Relaxed structures from a DFT study of the gas-phase protolysis HfF4 + CH3OH → Hf(CH3O)F3 + HF

They can include metastable forms and fragments. Learned potentials proposed many of the starting structures.

The reactants' complex (1 C, 4 F, 4 H, 1 Hf and 1 O atoms, singlet), relaxed in ωB97X-D3(BJ):
11
pbc="F F F"
Hf -0.742 -1.319 0.592
F -0.207 -0.331 2.154
F -2.368 -0.909 -0.372
F -1.257 -2.982 1.388
F 0.756 -1.867 -0.482
C 0.994 1.329 -0.433
H 1.425 1.198 0.568
H 1.622 0.82 -1.178
H 0.914 2.403 -0.656
O -0.317 0.738 -0.389
H -0.821 0.922 -1.191

The reactants' complex (1 C, 4 F, 4 H, 1 Hf and 1 O atoms, singlet), relaxed in ωB97X-D3(BJ):
11
pbc="F F F"
Hf -1.15 -0.971 0.611
F -0.974 -0.165 2.361
F -2.04 -0.072 -0.838
F -2.437 -2.328 1.023
F 0.339 -2.032 0.017
C 1.139 0.911 -0.903
H 0.469 0.711 -1.749
H 1.523 1.939 -0.979
H 1.965 0.184 -0.903
O 0.343 0.771 0.286
H 0.822 1.051 1.075
